Relaxed crystal structures

Li2PtGa2 (R-3m), relaxed in r2SCAN:
{"group": "R-3m", "cell": {"a": 4.245, "c": 13.513}, "sites": [["Li", "6c", 0, 0, 0.199], ["Pt", "3a", 0, 0, 0], ["Ga", "6c", 0, 0, 0.3972]]}

LiPt4Ga8 (Pm-3m), relaxed in r2SCAN:
{"group": "Pm-3m", "cell": {"a": 5.973}, "sites": [["Pt", "1a", 0, 0, 0], ["Pt", "3c", 0, 0.5, 0.5], ["Li", "1b", 0.5, 0.5, 0.5], ["Ga", "8g", 0.2446, 0.2446, 0.2446]]}

LiPt8Ga16 (Fm-3m), relaxed in r2SCAN:
{"group": "Fm-3m", "cell": {"a": 11.91}, "sites": [["Li", "4a", 0, 0, 0], ["Pt", "8c", 0.25, 0.25, 0.25], ["Pt", "24e", 0.2471, 0, 0], ["Ga", "32f", 0.1286, 0.1286, 0.1286], ["Ga", "32f", 0.3764, 0.3764, 0.3764]]}

LiPt2Ga4 (R-3m), relaxed in r2SCAN:
{"group": "R-3m", "cell": {"a": 4.278, "c": 20.607}, "sites": [["Li", "3a", 0, 0, 0], ["Ga", "6c", 0, 0, 0.1288], ["Pt", "6c", 0, 0, 0.2529], ["Ga", "6c", 0, 0, 0.383]]}
